Relaxed surfaces of Fe3Co7 (R-3m)

Miller indices refer to the conventional cell with roughly a = 4.0 Å, c = 24.4 Å. A slab's termination, or an adsorbate's site, needn't be the most stable one. Unless it was free, the lattice is the bulk crystal's, which may come from another functional.

A (11-20) slab with O added as an adsorbate (35 Co, 15 Fe and 1 O atoms, net moment 110.8 μB), relaxed in r2SCAN with the first 30 atoms held:
51
Lattice="6.9136 0 0 2.3045 8.1418 0 0 0 22.1232" pbc="T T F"
Fe 0 0 5.792
Fe 2.283 3.253 5.786
Fe 6.935 4.889 5.786
Co 2.332 0.784 5.9
Co 4.61 1.641 5.87
Co 6.894 2.453 5.903
Co 4.609 4.071 5.874
Co 2.324 5.689 5.903
Co 4.609 6.501 5.87
Co 6.887 7.358 5.9
Fe 3.457 0 7.824
Co 5.768 0.804 7.817
Co 1.149 1.632 7.77
Co 3.44 2.446 7.815
Fe 5.749 3.249 7.803
Co 1.152 4.071 7.798
Fe 3.47 4.893 7.803
Co 5.778 5.695 7.815
Co 8.07 6.51 7.77
Co 3.45 7.338 7.817
Fe 0 0 9.812
Co 2.295 0.822 9.812
Co 4.611 1.635 9.812
Co 6.92 2.439 9.812
Fe 2.3 3.25 9.812
Co 4.609 4.071 9.812
Fe 6.919 4.891 9.812
Co 2.298 5.703 9.812
Co 4.607 6.507 9.812
Co 6.923 7.32 9.812
Fe 3.457 0 11.784
Co 5.78 0.813 11.81
Co 3.453 2.443 11.793
Fe 5.766 3.244 11.836
Co 1.152 4.071 11.808
Fe 3.453 4.898 11.836
Co 5.765 5.699 11.793
Co 3.438 7.328 11.81
Co 1.154 1.643 11.867
Co 8.064 6.498 11.867
Co 2.346 0.756 13.711
Co 4.632 1.65 13.739
Co 4.609 4.071 13.729
Co 4.586 6.492 13.739
Co 6.872 7.386 13.711
Fe 0 0 13.805
Co 6.918 2.481 13.815
Co 2.3 5.661 13.815
Fe 2.377 3.173 13.85
Fe 6.842 4.969 13.85
O 1.152 4.071 14.925

A (11-20) slab (35 Co and 15 Fe atoms, net moment 110.7 μB), relaxed in r2SCAN with the first 30 atoms held:
50
Lattice="6.9136 0 0 2.3045 8.1418 0 0 0 22.1232" pbc="T T F"
Fe 0 0 5.792
Fe 2.283 3.253 5.786
Fe 6.935 4.889 5.786
Co 2.332 0.784 5.9
Co 4.61 1.641 5.87
Co 6.894 2.453 5.903
Co 4.609 4.071 5.874
Co 2.324 5.689 5.903
Co 4.609 6.501 5.87
Co 6.887 7.358 5.9
Fe 3.457 0 7.824
Co 5.768 0.804 7.817
Co 1.149 1.632 7.77
Co 3.44 2.446 7.815
Fe 5.749 3.249 7.803
Co 1.152 4.071 7.798
Fe 3.47 4.893 7.803
Co 5.778 5.695 7.815
Co 8.07 6.51 7.77
Co 3.45 7.338 7.817
Fe 0 0 9.812
Co 2.295 0.822 9.812
Co 4.611 1.635 9.812
Co 6.92 2.439 9.812
Fe 2.3 3.25 9.812
Co 4.609 4.071 9.812
Fe 6.919 4.891 9.812
Co 2.298 5.703 9.812
Co 4.607 6.507 9.812
Co 6.923 7.32 9.812
Fe 3.457 0 11.801
Co 5.77 0.807 11.806
Co 3.44 2.446 11.807
Fe 5.749 3.25 11.823
Co 1.152 4.072 11.826
Fe 3.469 4.892 11.822
Co 5.777 5.696 11.808
Co 3.448 7.336 11.806
Co 1.15 1.632 11.855
Co 8.067 6.512 11.854
Co 2.33 0.782 13.726
Co 6.895 2.454 13.727
Co 2.322 5.691 13.724
Co 6.887 7.36 13.727
Fe 6.913 0.002 13.838
Co 4.608 1.641 13.755
Fe 2.285 3.249 13.838
Co 4.608 4.072 13.756
Fe 6.932 4.892 13.839
Co 4.609 6.502 13.755
